Relaxed structures from a DFT study of interstitial C at the metastable form of the Σ5 (310)[001] symmetric tilt grain boundary in θ-CuAl2

They can include metastable forms and reference structures, such as a clean host or a free molecule. Learned potentials proposed many of the starting structures, and made any amorphous part.

A periodic cell (Al112CCu56), relaxed in r2SCAN with the first 24 atoms held:
169
Lattice="9.5995 0 0 -2.3999 9.4891 0 0 0 26.8257" pbc="T T T"
Al 3.6 2.923 0.104
Al 8.4 2.923 0.104
Al -1.199 8.609 0.603
Al 3.6 8.609 0.603
Al 1.2 2.203 1.254
Al 6 2.203 1.254
Cu 0.021 4.552 1.333
Cu 2.38 4.552 1.333
Cu 4.82 4.552 1.333
Cu 7.179 4.552 1.333
Al 3.6 0.436 1.421
Al 8.4 0.436 1.421
Al 1.2 6.786 1.358
Al 6 6.786 1.358
Al 1.2 6.831 25.486
Al 6 6.831 25.486
Al 1.2 3.562 25.773
Al 6 3.562 25.773
Cu 0.025 1.041 26.032
Cu 2.376 1.041 26.032
Cu 4.824 1.041 26.032
Cu 7.175 1.041 26.032
Al -1.199 5.928 26.422
Al 3.6 5.928 26.422
Al 3.577 2.867 2.882
Al 8.379 2.866 2.877
Al -1.206 6.115 2.875
Al 3.598 6.111 2.881
Cu -0.015 8.342 2.978
Cu 2.386 8.324 2.976
Cu 4.787 8.337 2.971
Cu 7.186 8.331 2.984
Al 1.168 1.004 3.535
Al 5.971 0.995 3.535
Al 1.178 4.286 3.554
Al 5.98 4.288 3.551
Al 5.972 6.746 4.623
Al 1.159 6.753 4.625
Al 3.572 0.355 4.721
Al 8.369 0.356 4.726
Cu -0.043 2.63 5.066
Cu 2.359 2.616 5.077
Cu 4.756 2.628 5.064
Cu 7.162 2.622 5.06
Al 3.554 4.878 5.287
Al 8.357 4.886 5.29
Al -1.232 8.099 5.288
Al 3.569 8.073 5.272
Al 1.127 0.998 6.622
Al 5.932 0.973 6.565
Al 5.951 4.234 6.63
Al 1.148 4.229 6.654
Cu -0.054 6.484 6.876
Cu 2.346 6.468 6.877
Cu 4.745 6.457 6.882
Cu 7.143 6.478 6.873
Al 1.122 8.721 7.162
Al 5.939 8.712 7.163
Al 3.528 2.393 7.294
Al 8.338 2.393 7.284
Al 8.334 4.842 8.428
Al -1.275 8.081 8.444
Al 3.532 8.06 8.441
Al 3.516 4.819 8.462
Cu 4.7 0.755 8.792
Cu 7.134 0.769 8.792
Cu -0.084 0.791 8.895
Cu 2.286 0.813 8.911
Al 5.927 2.998 9.003
Al 1.076 3.061 9.066
Al 5.936 6.142 9.109
Al 1.144 6.246 9.1
Al 5.966 8.556 10.33
Al 3.521 2.318 10.424
Al 1.053 8.678 10.389
Al 8.331 2.245 10.567
Cu -0.094 4.66 10.648
Cu 2.325 4.547 10.736
Cu 4.711 4.522 10.714
Cu 7.13 4.474 10.691
Al 3.618 6.837 10.775
Al -1.353 6.855 10.762
Al 5.94 0.294 10.921
Al 0.909 0.681 11.325
Al 5.86 2.652 11.942
Al 1.13 6.312 12.002
C -0.301 1.987 12.431
Al 5.952 5.859 12.371
Al 1.101 3.428 12.54
Cu 7.121 8.248 12.595
Cu 4.774 8.386 12.594
Cu -0.073 8.529 12.646
Cu 2.321 8.461 12.636
Al 8.11 3.584 12.92
Al 3.651 3.45 13.033
Al -1.186 6.447 13.445
Al 3.531 6.489 13.445
Al 8.531 0.757 13.886
Al 3.564 0.803 14.078
Al 1.156 7.16 14.611
Al 5.977 2.632 14.685
Cu -0.005 4.79 14.666
Cu 2.368 4.837 14.697
Cu 4.797 4.894 14.721
Al 5.972 7.225 14.658
Cu 7.157 4.881 14.766
Al 3.609 9.004 14.788
Al -1.206 8.904 14.905
Al 1.265 2.721 15.165
Cu 7.218 1.109 16.313
Al 3.674 3.342 16.349
Al 8.366 3.329 16.327
Al -1.195 6.506 16.272
Al 3.601 6.573 16.258
Cu -0.002 1.065 16.37
Cu 4.828 1.104 16.374
Cu 2.434 1.064 16.454
Al 1.198 5.143 16.94
Al 1.22 8.415 16.888
Al 6.005 8.431 16.936
Al 5.985 5.161 16.969
Al 6.021 2.697 18.045
Al 1.221 2.687 18.07
Al -1.189 9.075 18.137
Al 3.61 9.102 18.108
Cu 2.412 6.822 18.443
Cu 0.011 6.819 18.451
Cu 4.806 6.843 18.47
Cu 7.212 6.823 18.47
Al 3.634 1.4 18.712
Al 8.41 1.401 18.671
Al 3.619 4.593 18.715
Al 8.404 4.583 18.71
Al 1.214 8.489 19.953
Al 6.016 8.502 19.954
Al 1.21 5.263 20.075
Al 6.014 5.257 20.074
Cu 0.017 3.028 20.305
Cu 2.417 3.039 20.317
Cu 4.819 3.034 20.317
Cu 7.218 3.027 20.314
Al 1.219 0.799 20.537
Al 6.013 0.799 20.53
Al -1.184 7.091 20.685
Al 3.607 7.095 20.681
Al 3.619 1.465 21.89
Al 8.417 1.464 21.891
Al 3.614 4.69 21.898
Al 8.414 4.684 21.896
Cu 0.006 8.75 22.179
Cu 2.418 8.749 22.18
Cu 7.219 8.749 22.182
Cu 4.806 8.752 22.177
Al 1.208 6.504 22.451
Al 6.01 6.505 22.457
Al 1.211 3.359 22.565
Al 6.008 3.356 22.567
Al 1.207 0.926 23.756
Al 6.007 0.926 23.756
Al -1.186 7.272 23.875
Al 3.61 7.276 23.874
Al 3.606 2.694 24.241
Al 8.406 2.696 24.239
Cu 0.001 5.012 24.164
Cu 2.415 5.013 24.168
Cu 4.8 5.013 24.169
Cu 7.214 5.011 24.167
Al 1.206 9.145 24.34
Al 6.007 9.147 24.34

A periodic cell (Al112CCu56), relaxed in r2SCAN with the first 24 atoms held:
169
Lattice="9.5995 0 0 -2.3999 9.4891 0 0 0 26.8257" pbc="T T T"
Al 3.6 2.923 0.104
Al 8.4 2.923 0.104
Al -1.199 8.609 0.603
Al 3.6 8.609 0.603
Al 1.2 2.203 1.254
Al 6 2.203 1.254
Cu 0.021 4.552 1.333
Cu 2.38 4.552 1.333
Cu 4.82 4.552 1.333
Cu 7.179 4.552 1.333
Al 3.6 0.436 1.421
Al 8.4 0.436 1.421
Al 1.2 6.786 1.358
Al 6 6.786 1.358
Al 1.2 6.831 25.486
Al 6 6.831 25.486
Al 1.2 3.562 25.773
Al 6 3.562 25.773
Cu 0.025 1.041 26.032
Cu 2.376 1.041 26.032
Cu 4.824 1.041 26.032
Cu 7.175 1.041 26.032
Al -1.199 5.928 26.422
Al 3.6 5.928 26.422
Al 3.58 2.872 2.88
Al 8.38 2.87 2.881
Al -1.205 6.12 2.872
Al 3.601 6.117 2.876
Cu -0.015 8.348 2.975
Cu 2.388 8.332 2.975
Cu 4.789 8.344 2.967
Cu 7.188 8.336 2.987
Al 1.167 1.014 3.536
Al 5.975 1.005 3.538
Al 5.982 4.3 3.549
Al 1.179 4.295 3.554
Al 1.159 6.766 4.617
Al 5.976 6.758 4.621
Al 3.575 0.371 4.712
Al 8.372 0.363 4.729
Cu -0.042 2.64 5.077
Cu 2.36 2.629 5.069
Cu 4.758 2.644 5.057
Cu 7.165 2.64 5.067
Al -1.241 4.905 5.288
Al 3.56 4.891 5.288
Al -1.229 8.12 5.29
Al 3.571 8.095 5.262
Al 1.136 1.023 6.632
Al 5.93 0.994 6.562
Al 1.157 4.256 6.638
Al 5.948 4.261 6.626
Cu -0.05 6.506 6.865
Cu 2.351 6.501 6.859
Cu 4.75 6.494 6.869
Cu 7.148 6.5 6.877
Al 5.948 8.736 7.171
Al 1.131 8.752 7.156
Al 3.536 2.415 7.283
Al 8.346 2.411 7.29
Al 3.549 4.851 8.427
Al 8.342 4.873 8.425
Al -1.261 8.119 8.427
Al 3.538 8.082 8.437
Cu 4.708 0.782 8.806
Cu 7.134 0.777 8.772
Cu -0.059 0.812 8.947
Cu 2.305 0.849 8.903
Al 5.902 3.04 8.98
Al 1.133 3.094 9.049
Al 5.949 6.186 9.105
Al 1.151 6.299 9.066
Al 8.302 2.417 10.284
Al 6.002 8.604 10.382
Al 1.047 8.75 10.408
Al 3.521 2.348 10.453
Cu 2.366 4.629 10.638
Cu -0.071 4.692 10.643
Cu 4.747 4.524 10.717
Cu 7.159 4.533 10.727
Al -1.337 6.911 10.733
Al 3.697 6.868 10.77
Al 5.969 0.28 10.927
Al 0.898 0.754 11.48
Al 5.943 2.652 11.922
Al 1.181 6.423 11.861
Al 5.942 5.879 12.374
Al 1.18 3.668 12.505
Cu 7.151 8.211 12.649
Cu 4.801 8.376 12.634
Cu -0.058 8.475 12.668
Cu 2.358 8.453 12.657
C 0.085 2.035 12.905
Al 8.196 3.441 12.961
Al 3.708 3.291 13.102
Al -1.134 6.291 13.334
Al 3.518 6.412 13.43
Al 8.552 0.686 13.986
Al 3.59 0.705 14.124
Al 1.158 7.064 14.588
Al 1.146 2.393 14.749
Al 5.992 2.575 14.696
Cu 2.346 4.681 14.656
Cu 4.801 4.837 14.717
Al 5.998 7.143 14.683
Cu 0.001 4.753 14.759
Cu 7.175 4.813 14.755
Al 3.616 8.918 14.838
Al -1.188 8.802 14.951
Al 3.581 6.477 16.246
Cu 7.218 1.059 16.33
Al 3.615 3.275 16.317
Al 8.406 3.264 16.341
Al -1.195 6.446 16.28
Cu 0.004 1.02 16.435
Cu 2.408 1.05 16.425
Cu 4.821 1.056 16.39
Al 1.204 5.097 16.949
Al 1.202 8.371 16.86
Al 6.005 8.387 16.943
Al 5.984 5.109 16.962
Al 6.013 2.652 18.037
Al 1.21 2.655 18.059
Al -1.186 9.032 18.145
Al 3.597 9.057 18.113
Cu 2.405 6.792 18.436
Cu 0.006 6.788 18.462
Cu 4.797 6.799 18.462
Cu 7.205 6.774 18.476
Al 3.614 1.361 18.701
Al 8.405 1.361 18.696
Al 8.406 4.549 18.716
Al 3.611 4.555 18.702
Al 1.208 8.46 19.953
Al 6.011 8.457 19.961
Al 1.209 5.234 20.076
Al 6.001 5.223 20.078
Cu 0.011 3.002 20.321
Cu 2.409 3.01 20.312
Cu 4.81 3.003 20.31
Cu 7.209 2.996 20.311
Al 1.213 0.775 20.54
Al 6.007 0.77 20.527
Al -1.187 7.068 20.692
Al 3.601 7.072 20.678
Al 3.614 1.445 21.89
Al 8.409 1.442 21.896
Al 3.61 4.668 21.894
Al 8.41 4.661 21.898
Cu 0.003 8.735 22.182
Cu 2.415 8.73 22.184
Cu 4.802 8.731 22.18
Cu 7.215 8.729 22.187
Al 1.206 6.488 22.449
Al 6.006 6.483 22.45
Al 1.208 3.345 22.569
Al 6.005 3.344 22.565
Al 1.205 0.915 23.757
Al 6.005 0.914 23.755
Al -1.187 7.258 23.874
Al 3.609 7.26 23.871
Al 3.604 2.687 24.238
Al 8.406 2.687 24.24
Cu -0.001 5.004 24.168
Cu 2.414 5.006 24.166
Cu 4.799 5.004 24.169
Cu 7.212 5.002 24.167
Al 1.203 9.143 24.341
Al 6.003 9.145 24.343

A periodic cell (Al112CCu56), relaxed in r2SCAN with the first 24 atoms held:
169
Lattice="9.5995 0 0 -2.3999 9.4891 0 0 0 26.8257" pbc="T T T"
Al 3.6 2.923 0.104
Al 8.4 2.923 0.104
Al -1.199 8.609 0.603
Al 3.6 8.609 0.603
Al 1.2 2.203 1.254
Al 6 2.203 1.254
Cu 0.021 4.552 1.333
Cu 2.38 4.552 1.333
Cu 4.82 4.552 1.333
Cu 7.179 4.552 1.333
Al 3.6 0.436 1.421
Al 8.4 0.436 1.421
Al 1.2 6.786 1.358
Al 6 6.786 1.358
Al 1.2 6.831 25.486
Al 6 6.831 25.486
Al 1.2 3.562 25.773
Al 6 3.562 25.773
Cu 0.025 1.041 26.032
Cu 2.376 1.041 26.032
Cu 4.824 1.041 26.032
Cu 7.175 1.041 26.032
Al -1.199 5.928 26.422
Al 3.6 5.928 26.422
Al 3.588 2.861 2.872
Al 8.387 2.861 2.869
Al -1.203 6.102 2.882
Al 3.598 6.1 2.882
Cu -0.003 8.32 2.968
Cu 2.396 8.316 2.968
Cu 4.796 8.319 2.971
Cu 7.196 8.317 2.968
Al 1.189 0.978 3.522
Al 5.987 0.977 3.522
Al 1.191 4.271 3.548
Al 5.991 4.271 3.547
Al 1.184 6.728 4.616
Al 5.988 6.725 4.625
Al 3.589 0.33 4.708
Al 8.39 0.333 4.705
Cu -0.02 2.603 5.049
Cu 7.185 2.598 5.048
Cu 2.385 2.598 5.055
Cu 4.781 2.601 5.05
Al 3.585 4.848 5.287
Al -1.219 4.853 5.287
Al -1.213 8.037 5.269
Al 3.586 8.04 5.264
Al 1.173 0.94 6.541
Al 5.978 0.94 6.54
Al 1.173 4.198 6.631
Al 5.986 4.19 6.639
Cu -0.023 6.421 6.885
Cu 2.377 6.433 6.861
Cu 4.777 6.419 6.882
Cu 7.177 6.423 6.888
Al 1.173 8.653 7.133
Al 5.97 8.651 7.117
Al 3.577 2.364 7.265
Al 8.373 2.365 7.266
Al 3.581 4.8 8.438
Al 8.373 4.778 8.469
Al -1.233 7.993 8.467
Al 3.575 8.002 8.46
Cu -0.046 0.7 8.745
Cu 2.373 0.718 8.781
Cu 4.772 0.719 8.761
Cu 7.177 0.717 8.77
Al 1.156 2.964 9.011
Al 6.01 2.983 9.016
Al 5.973 6.118 9.137
Al 1.181 6.161 9.111
Al 3.598 2.3 10.306
Al 5.936 8.525 10.339
Al 1.176 8.559 10.346
Al 8.37 2.207 10.446
Cu 2.373 4.538 10.645
Cu -0.028 4.494 10.711
Cu 4.766 4.478 10.726
Cu 7.192 4.482 10.759
Al -1.227 6.779 10.823
Al 3.554 6.81 10.836
Al 1.138 0.241 10.897
Al 5.957 0.373 10.949
Al 1.124 2.672 11.911
Al 5.998 2.711 12.073
Al 5.945 5.971 12.326
Al 1.181 5.873 12.391
Cu -0.024 8.348 12.598
Cu 2.326 8.446 12.616
Cu 4.782 8.44 12.614
Cu 7.136 8.445 12.643
Al 3.623 3.772 12.908
Al 8.38 3.558 13.008
C 2.449 2.241 13.24
Al -1.254 6.513 13.51
Al 3.556 6.591 13.551
Al 8.37 0.87 14.03
Al 3.468 0.781 14.062
Cu 0.007 4.888 14.736
Al 1.133 7.286 14.677
Al 5.966 7.268 14.676
Al 1.2 2.658 14.755
Al 5.98 2.701 14.764
Cu 4.786 4.946 14.779
Cu 7.147 4.92 14.77
Cu 2.356 4.974 14.808
Al 3.551 9.101 14.799
Al -1.271 8.958 14.912
Al 8.365 3.376 16.314
Al -1.21 6.574 16.306
Al 3.571 6.676 16.304
Cu -0.025 1.168 16.386
Cu 4.748 1.182 16.364
Cu 7.164 1.165 16.392
Al 3.574 3.397 16.357
Cu 2.358 1.139 16.47
Al 5.976 8.512 16.948
Al 1.177 5.209 16.992
Al 5.965 5.221 16.986
Al 1.163 8.495 16.953
Al 1.183 2.754 18.067
Al 5.975 2.752 18.055
Al 3.563 9.166 18.122
Al -1.232 9.136 18.163
Cu -0.024 6.873 18.495
Cu 2.382 6.889 18.486
Cu 4.778 6.902 18.485
Cu 7.18 6.879 18.48
Al 3.582 1.446 18.717
Al 8.374 1.46 18.692
Al 8.382 4.63 18.718
Al 3.587 4.652 18.741
Al 1.191 8.543 19.978
Al 5.993 8.557 19.969
Al 1.182 5.304 20.098
Al 5.986 5.308 20.087
Cu -0.008 3.068 20.32
Cu 2.392 3.079 20.333
Cu 4.794 3.076 20.32
Cu 7.191 3.078 20.325
Al 5.996 0.842 20.545
Al 1.198 0.843 20.562
Al -1.213 7.127 20.704
Al 3.591 7.131 20.702
Al 3.6 1.495 21.893
Al 8.394 1.497 21.895
Al 3.601 4.717 21.911
Al 8.401 4.713 21.911
Cu -0.008 8.776 22.197
Cu 2.406 8.785 22.191
Cu 4.792 8.782 22.188
Cu 7.203 8.78 22.193
Al 1.201 6.536 22.476
Al 5.999 6.533 22.465
Al 1.197 3.377 22.578
Al 5.998 3.377 22.576
Al 1.201 0.947 23.764
Al 6 0.947 23.763
Al -1.198 7.287 23.88
Al 3.603 7.29 23.872
Al 3.602 2.708 24.245
Al 8.402 2.708 24.246
Cu -0.005 5.024 24.175
Cu 2.41 5.024 24.176
Cu 4.795 5.027 24.172
Cu 7.209 5.024 24.174
Al 1.201 9.151 24.349
Al 5.997 9.152 24.347

A periodic cell (Al112CCu56), relaxed in r2SCAN with the first 24 atoms held:
169
Lattice="9.5995 0 0 -2.3999 9.4891 0 0 0 26.8257" pbc="T T T"
Al 3.6 2.923 0.104
Al 8.4 2.923 0.104
Al -1.199 8.609 0.603
Al 3.6 8.609 0.603
Al 1.2 2.203 1.254
Al 6 2.203 1.254
Cu 0.021 4.552 1.333
Cu 2.38 4.552 1.333
Cu 4.82 4.552 1.333
Cu 7.179 4.552 1.333
Al 3.6 0.436 1.421
Al 8.4 0.436 1.421
Al 1.2 6.786 1.358
Al 6 6.786 1.358
Al 1.2 6.831 25.486
Al 6 6.831 25.486
Al 1.2 3.562 25.773
Al 6 3.562 25.773
Cu 0.025 1.041 26.032
Cu 2.376 1.041 26.032
Cu 4.824 1.041 26.032
Cu 7.175 1.041 26.032
Al -1.199 5.928 26.422
Al 3.6 5.928 26.422
Al 3.577 2.861 2.865
Al 8.38 2.865 2.87
Al -1.206 6.102 2.875
Al 3.596 6.101 2.875
Cu -0.013 8.323 2.961
Cu 2.388 8.312 2.969
Cu 4.787 8.322 2.96
Cu 7.186 8.312 2.975
Al 1.168 0.976 3.516
Al 5.973 0.976 3.517
Al 1.179 4.266 3.545
Al 5.978 4.27 3.544
Al 1.17 6.725 4.611
Al 5.967 6.725 4.617
Al 3.571 0.334 4.692
Al 8.37 0.332 4.703
Cu 2.362 2.591 5.04
Cu 4.76 2.603 5.037
Cu 7.162 2.6 5.05
Cu -0.044 2.602 5.051
Al 3.56 4.841 5.282
Al 8.353 4.847 5.271
Al -1.228 8.039 5.264
Al 3.572 8.036 5.264
Al 5.947 0.942 6.532
Al 1.133 0.953 6.543
Al 1.15 4.18 6.64
Al 5.952 4.177 6.656
Cu -0.05 6.395 6.854
Cu 2.351 6.418 6.865
Cu 4.748 6.42 6.871
Cu 7.142 6.41 6.871
Al 1.157 8.646 7.102
Al 5.92 8.662 7.116
Al 3.545 2.36 7.245
Al 8.339 2.37 7.275
Al -1.258 8.067 8.303
Al 3.539 4.768 8.423
Al 8.315 4.776 8.489
Al 3.541 7.975 8.483
Cu 4.723 0.713 8.732
Cu -0.084 0.73 8.795
Cu 2.331 0.738 8.752
Cu 7.131 0.723 8.769
Al 1.105 2.966 9.035
Al 5.935 2.969 9.061
Al 1.135 6.08 9.091
Al 5.912 6.131 9.121
Al 1.088 8.529 10.215
Al 5.892 8.56 10.353
Al 3.53 2.182 10.463
Al 8.306 2.246 10.456
Al -1.315 6.86 10.593
Cu 2.318 4.45 10.653
Cu 4.713 4.475 10.667
Cu -0.105 4.522 10.791
Cu 7.128 4.534 10.84
Al 5.903 0.373 10.914
Al 3.506 6.763 10.865
Al 1.13 0.331 10.967
Al 1.169 2.708 12.059
Al 5.849 2.68 12.089
Al 1.28 5.845 12.361
Al 5.684 5.92 12.363
Cu 2.234 8.386 12.401
Cu -0.12 8.195 12.495
Cu 7.087 8.281 12.584
Cu 4.705 8.413 12.617
Al 3.541 3.83 12.863
Al -1.338 6.04 13.009
Al 3.326 1.014 13.075
Al 8.301 3.24 13.131
Al 3.396 6.802 13.818
Al 8.325 0.643 14.109
Al 3.244 9.456 14.549
Al 0.775 7.174 14.569
Al 6.07 7.199 14.637
Cu -0.072 4.835 14.712
Cu 2.279 4.836 14.712
Cu 4.721 4.988 14.749
Al -1.205 9.052 14.723
Al 1.181 2.582 14.765
Al 5.857 2.715 14.821
Cu 7.109 4.859 14.753
C 2.463 7.797 15.354
Al -1.269 6.567 16.249
Al 8.351 3.316 16.312
Al 3.502 3.4 16.34
Cu -0.019 1.111 16.402
Cu 2.399 1.106 16.406
Cu 7.154 1.105 16.399
Al 3.56 6.511 16.424
Cu 4.786 1.276 16.573
Al 1.336 8.496 16.883
Al 6.003 8.465 16.927
Al 1.13 5.103 16.992
Al 5.97 5.203 16.978
Al 1.198 2.688 18.077
Al 6.014 2.792 18.12
Al -1.17 9.114 18.11
Al 3.635 9.188 18.249
Cu 0.026 6.884 18.409
Cu 4.806 6.903 18.504
Cu 7.223 6.871 18.467
Cu 2.403 6.856 18.557
Al 8.393 1.452 18.705
Al 8.412 4.626 18.71
Al 3.599 1.452 18.763
Al 3.608 4.634 18.752
Al 1.224 8.537 19.976
Al 6.029 8.542 19.974
Al 1.187 5.293 20.101
Al 6.019 5.316 20.085
Cu 0.011 3.062 20.324
Cu 2.406 3.079 20.344
Cu 7.217 3.091 20.349
Cu 4.811 3.097 20.365
Al 1.214 0.829 20.538
Al 6.019 0.875 20.616
Al -1.172 7.129 20.671
Al 3.624 7.13 20.733
Al 3.603 1.492 21.908
Al 8.431 1.5 21.911
Al -1.186 4.728 21.913
Al 3.611 4.716 21.936
Cu 0.008 8.771 22.183
Cu 2.424 8.78 22.209
Cu 4.818 8.786 22.201
Cu 7.226 8.772 22.194
Al 1.207 6.535 22.476
Al 6.017 6.534 22.475
Al 1.202 3.376 22.583
Al 6.012 3.381 22.6
Al 1.21 0.946 23.761
Al 6.008 0.947 23.769
Al -1.185 7.295 23.886
Al 3.615 7.286 23.873
Al 3.606 2.71 24.249
Al 8.403 2.713 24.249
Cu -0.001 5.026 24.174
Cu 2.413 5.024 24.184
Cu 4.799 5.029 24.186
Cu 7.215 5.03 24.18
Al 1.202 9.152 24.349
Al 6.011 9.151 24.352

A periodic cell (Al112CCu56), relaxed in r2SCAN with the first 24 atoms held:
169
Lattice="9.5995 0 0 -2.3999 9.4891 0 0 0 26.8257" pbc="T T T"
Al 3.6 2.923 0.104
Al 8.4 2.923 0.104
Al -1.199 8.609 0.603
Al 3.6 8.609 0.603
Al 1.2 2.203 1.254
Al 6 2.203 1.254
Cu 0.021 4.552 1.333
Cu 2.38 4.552 1.333
Cu 4.82 4.552 1.333
Cu 7.179 4.552 1.333
Al 3.6 0.436 1.421
Al 8.4 0.436 1.421
Al 1.2 6.786 1.358
Al 6 6.786 1.358
Al 1.2 6.831 25.486
Al 6 6.831 25.486
Al 1.2 3.562 25.773
Al 6 3.562 25.773
Cu 0.025 1.041 26.032
Cu 2.376 1.041 26.032
Cu 4.824 1.041 26.032
Cu 7.175 1.041 26.032
Al -1.199 5.928 26.422
Al 3.6 5.928 26.422
Al 3.586 2.86 2.873
Al 8.388 2.86 2.871
Al -1.204 6.093 2.887
Al 3.595 6.093 2.888
Cu -0.006 8.314 2.969
Cu 2.393 8.307 2.978
Cu 4.792 8.313 2.969
Cu 7.193 8.308 2.973
Al 1.186 0.968 3.522
Al 5.982 0.968 3.52
Al 5.989 4.261 3.55
Al 1.19 4.262 3.55
Al 1.181 6.713 4.632
Al 5.98 6.715 4.628
Al 3.585 0.318 4.713
Al 8.384 0.32 4.706
Cu -0.025 2.591 5.05
Cu 7.179 2.581 5.05
Cu 2.381 2.585 5.056
Cu 4.775 2.588 5.054
Al 3.573 4.834 5.293
Al 8.374 4.833 5.292
Al -1.218 8.017 5.272
Al 3.581 8.015 5.278
Al 1.162 0.923 6.537
Al 5.96 0.922 6.543
Al 1.17 4.163 6.659
Al 5.974 4.164 6.653
Cu -0.035 6.392 6.895
Cu 2.364 6.395 6.9
Cu 4.764 6.388 6.892
Cu 7.164 6.397 6.886
Al 1.162 8.629 7.127
Al 5.956 8.626 7.123
Al 3.567 2.347 7.276
Al 8.363 2.345 7.266
Al 3.544 4.757 8.495
Al 8.347 4.755 8.475
Al -1.242 7.982 8.455
Al 3.559 7.972 8.466
Cu -0.054 0.695 8.747
Cu 2.362 0.697 8.757
Cu 4.749 0.688 8.774
Cu 7.158 0.695 8.763
Al 5.946 2.938 9.041
Al 1.153 2.944 9.053
Al 1.151 6.102 9.15
Al 5.951 6.088 9.135
Al 1.154 8.53 10.34
Al 5.957 8.523 10.321
Al 3.54 2.185 10.458
Al 8.344 2.174 10.455
Cu 7.14 4.434 10.738
Cu -0.074 4.467 10.733
Cu 4.729 4.452 10.745
Cu 2.349 4.46 10.785
Al -1.299 6.773 10.801
Al 3.594 6.772 10.823
Al 1.137 0.334 10.903
Al 5.958 0.32 10.936
Al 1.105 2.657 12.028
Al 5.896 2.645 12.06
Al 1.121 6.076 12.202
Al 5.956 5.852 12.392
Cu 2.343 8.412 12.628
Cu 4.786 8.378 12.59
Cu 7.134 8.43 12.591
Cu -0.015 8.499 12.608
Al 3.486 3.548 13.041
Al 8.325 3.564 12.975
Al 3.516 6.488 13.522
Al -1.221 6.573 13.482
Al 3.62 0.881 13.998
Al 8.4 0.875 13.957
Al 1.164 7.252 14.645
Al 5.954 7.291 14.636
Al 1.152 2.655 14.682
Al 6.092 2.662 14.712
Cu 0.017 4.929 14.679
Cu 4.835 4.92 14.706
Cu 7.175 4.953 14.722
Al -1.226 9.064 14.782
Al 3.616 9.06 14.776
Cu 2.399 4.88 14.972
Al 3.833 3.245 16.185
Al 8.391 3.411 16.275
Al -1.302 6.708 16.253
Al 3.641 6.727 16.28
Cu 2.43 1.088 16.352
Cu 4.842 1.099 16.39
Cu 0.032 1.198 16.377
Cu 7.237 1.171 16.376
Al 6.01 5.236 16.944
Al 0.963 5.41 16.944
Al 1.219 8.47 16.94
Al 6.015 8.524 16.927
C 2.426 4.16 17.158
Al 1.24 2.759 18.008
Al 6.042 2.759 18.042
Al -1.187 9.18 18.134
Al 3.626 9.173 18.141
Cu -0.028 6.927 18.51
Cu 4.786 6.893 18.468
Cu 7.185 6.913 18.479
Cu 2.394 6.957 18.524
Al 3.631 1.399 18.73
Al 8.428 1.475 18.685
Al 3.604 4.683 18.701
Al 8.372 4.662 18.701
Al 1.185 8.557 20.014
Al 5.988 8.573 19.96
Al 6.003 5.332 20.088
Al 1.177 5.361 20.15
Cu 0.022 3.109 20.269
Cu 2.409 3.102 20.312
Cu 4.8 3.104 20.273
Cu 7.211 3.101 20.307
Al 1.218 0.87 20.551
Al 6.009 0.875 20.559
Al -1.213 7.149 20.714
Al 3.598 7.141 20.714
Al 3.61 1.518 21.882
Al 8.414 1.53 21.875
Al -1.186 4.718 21.906
Al 3.605 4.723 21.91
Cu -0.01 8.802 22.205
Cu 2.414 8.801 22.201
Cu 4.799 8.804 22.181
Cu 7.204 8.807 22.181
Al 1.202 6.567 22.506
Al 5.999 6.554 22.472
Al 1.206 3.389 22.563
Al 6.002 3.383 22.552
Al 1.2 0.962 23.764
Al 6.003 0.965 23.763
Al -1.199 7.307 23.89
Al 3.615 7.313 23.897
Al 3.608 2.713 24.244
Al 8.399 2.71 24.242
Cu -0.004 5.027 24.172
Cu 2.414 5.029 24.175
Cu 4.801 5.03 24.163
Cu 7.212 5.029 24.166
Al 5.998 9.154 24.344
Al 1.199 9.155 24.354
